Relaxed surfaces of NiBeCd6Cr16S32 (Cm)

Miller indices refer to the conventional cell with roughly a = 12.5 Å, b = 7.2 Å, c = 23.3 Å, beta = 90.1°. A slab's termination, or an adsorbate's site, needn't be the most stable one. Unless it was free, the lattice is the bulk crystal's, which may come from another functional.

A (110) slab (2 Be, 12 Cd, 32 Cr, 2 Ni and 64 S atoms, net moment 92 μB), relaxed in r2SCAN with the first 48 atoms held:
112
Lattice="7.2028 0 0 -0.0667 23.3164 0 0 0 28.9773" pbc="T T F"
S 7.151 17.346 11.617
S 1.994 2.88 12.248
S 5.099 2.879 12.246
Cr 1.748 15.947 12.409
Cr 5.346 15.95 12.41
S 1.632 11.668 12.471
S 5.458 11.665 12.468
S 5.573 20.477 12.55
S 1.518 20.507 12.556
S 3.547 14.556 13.169
Cd 7.142 2.231 13.428
Cr 3.548 4.271 13.438
Cd 7.146 6.571 13.437
S 7.142 9.061 13.439
Be 7.144 12.576 13.446
S 3.543 23.239 13.429
S 7.146 14.672 13.451
Cr -0.053 18.921 13.46
S 7.134 23.085 13.458
S 3.541 8.83 13.698
S 1.533 17.334 14.376
S 5.554 17.341 14.374
Cr 1.748 10.251 14.489
Cr 5.332 10.251 14.489
Cr 5.348 21.913 14.489
Cr 1.739 21.962 14.503
S 1.953 5.666 14.599
S 5.135 5.67 14.602
S -0.057 20.503 15.276
S 7.141 11.663 15.396
Ni 3.471 0.821 15.471
S 3.544 3.029 15.516
Cr 3.54 7.251 15.521
S 3.539 11.408 15.528
Cd 3.533 13.857 15.528
Cr 7.139 15.942 15.537
Cd 3.541 18.233 15.54
S 3.529 20.728 15.538
S 7.14 2.874 15.798
S 1.956 8.825 16.434
S 5.116 8.83 16.437
S 5.227 23.267 16.525
Cr 1.741 4.266 16.558
Cr 5.34 4.269 16.559
S 1.704 23.233 16.605
S 1.493 14.55 16.717
S 5.576 14.552 16.712
S 3.539 5.666 17.359
S 3.547 9.138 7.134
S 7.149 8.764 7.438
Cd 3.55 6.809 7.835
S 1.522 5.572 8.327
S 5.577 5.571 8.325
Cr 1.796 10 8.433
Cr 5.298 10 8.433
Cr 7.15 7.102 9.237
S 7.148 11.263 9.169
S 3.547 11.489 9.295
S 3.552 2.763 9.459
S 7.152 2.864 9.514
Cr 3.545 15.889 9.556
Cd 7.146 13.565 9.67
Ni 7.169 0.807 9.804
Cr 1.77 4.189 10.225
Cr 5.331 4.189 10.225
S 1.49 8.688 10.287
S 5.604 8.686 10.286
S 1.7 23.129 10.414
S 5.319 23.117 10.435
S 1.991 14.491 10.459
S 5.101 14.494 10.46
S 7.151 5.593 11.115
Cr 3.558 1.27 11.345
S 3.55 5.429 11.327
Cd 3.547 7.895 11.422
Cr 7.147 10.192 11.363
Cr 3.546 12.816 11.38
S 3.546 17.304 11.383
Cr 7.124 22.059 11.452
Cd 3.537 19.719 11.57
Cd 7.137 8.042 17.412
Cr 3.535 10.357 17.509
Cr 7.13 1.137 17.621
S 7.127 5.618 17.59
Cr 7.135 12.967 17.636
S 7.134 17.09 17.635
Cd 7.122 19.545 17.554
Cr 3.515 21.851 17.622
S 3.532 17.262 17.856
S 1.533 2.792 18.51
S 5.615 2.858 18.516
S 1.853 11.565 18.601
S 5.215 11.566 18.601
Cr 5.342 15.842 18.75
S 1.974 20.34 18.704
S 5.066 20.353 18.695
Cr 1.723 15.84 18.751
Be 3.534 12.627 18.977
Cd 3.583 1.905 19.304
Cr -0.011 4.224 19.411
S 7.134 14.436 19.517
S 3.534 14.527 19.539
Cr 3.525 18.759 19.735
S 7.097 23.154 19.717
S 3.518 22.918 19.809
S 1.944 17.245 20.631
S 5.122 17.255 20.624
Cr 1.664 21.659 20.555
Cr 5.361 21.656 20.559
Cd 7.138 18.49 21.169
S 3.512 20.417 21.544
S 7.118 20.813 21.87

A (201) slab (2 Be, 12 Cd, 32 Cr, 2 Ni and 64 S atoms, net moment 90 μB), relaxed in r2SCAN with the first 42 atoms held:
112
Lattice="7.2193 0 0 3.6097 24.1551 0 0 0 26.1738" pbc="T T F"
S 7.219 8.868 10.899
Cr 7.219 1.435 11.043
Cd 3.61 17.401 11.043
S 3.61 9.078 11.087
Cd 7.219 11.234 11.532
Cd 3.61 3.653 11.64
Cr 1.795 7.48 11.592
Cr 5.424 7.48 11.592
Cr 7.219 19.598 11.648
S 5.168 23.935 11.816
S 9.271 23.935 11.816
S 7.219 5.905 11.985
Cr 3.61 13.248 12.082
Cr 3.61 22.132 12.245
S 3.61 6.058 12.286
Cd 7.219 15.456 12.684
S 5.384 20.561 12.967
S 9.055 20.561 12.967
Be 3.61 9.45 13.207
S 7.219 17.868 13.323
S 7.219 2.085 13.374
S 3.61 17.549 13.518
S 3.61 2.175 13.646
S 5.202 14.29 13.569
S 9.236 14.29 13.569
S 3.61 11.473 13.757
S 1.92 8.317 13.91
S 5.3 8.317 13.91
Cd 7.219 4.492 14.023
S 7.219 11.29 13.992
Cr 1.807 0.618 14.052
Cr 5.413 0.618 14.052
Ni 7.219 21.195 14.074
S 3.61 23.232 14.409
Cr 3.61 6.662 14.615
Cr 5.399 18.736 14.643
Cr 9.039 18.736 14.643
S 7.219 23.305 14.732
Cr 3.61 15.573 14.87
Cr 5.417 12.43 15.091
Cr 9.022 12.43 15.091
Cr 7.219 9.265 15.31
S 3.61 20.712 7.147
S 3.61 3.556 7.208
S 7.219 19.269 7.452
S 7.219 3.778 7.581
S 5.48 16.05 7.738
S 8.959 16.05 7.738
S 7.219 13.099 7.832
Be 7.219 11.109 7.92
S 3.61 12.972 7.876
S 1.664 9.956 8.005
S 5.555 9.956 8.005
Cr 1.804 2.298 8.13
Cr 5.415 2.298 8.13
S 3.61 0.73 8.198
Cd 3.61 5.73 8.257
Ni 3.61 22.594 8.274
S 7.219 0.644 8.692
Cr 7.219 8.456 8.685
Cr 7.219 17.124 8.745
Cr 5.407 20.238 8.739
Cr 9.032 20.238 8.739
Cr 5.401 14.149 8.975
Cr 9.038 14.149 8.975
S 1.578 6.646 9.291
S 5.641 6.646 9.291
Cr 3.61 11.015 9.276
Cr 7.219 4.881 9.755
S 7.219 21.221 9.888
S 3.61 21.286 10.066
S 7.219 15.222 10.211
S 5.685 18.444 10.163
S 8.753 18.444 10.163
S 1.58 3.107 10.291
S 5.639 3.107 10.291
Cd 7.219 23.738 10.347
S 3.61 14.988 10.426
S 2.042 12.278 10.597
S 5.178 12.278 10.597
S 2.059 4.95 15.316
S 5.16 4.95 15.316
S 3.61 19.786 15.814
S 7.219 19.808 15.805
Cr 3.61 3.203 15.887
S 5.08 16.936 16.231
S 9.359 16.936 16.231
S 3.61 13.559 16.3
S 2.012 1.434 16.357
S 5.207 1.434 16.357
S 7.219 13.514 16.448
S 1.615 10.489 16.556
S 5.604 10.489 16.556
Cd 7.219 15.976 16.701
Cd 3.61 22.184 16.747
S 3.61 7.274 17.021
S 7.219 7.4 16.989
Cr 7.219 23.835 16.977
Cd 7.219 2.437 17.371
Cr 1.779 5.801 17.432
Cr 5.441 5.801 17.432
Cr 3.61 18.436 17.637
Cr 7.219 11.605 17.743
Cd 3.61 9.594 17.84
Cr 7.219 20.5 17.98
S 5.734 22.381 17.979
S 8.704 22.381 17.979
S 3.61 4.307 18.052
S 7.219 4.597 18.434
Cd 3.61 12.283 18.615
S 5.452 19.069 18.667
S 8.987 19.069 18.667
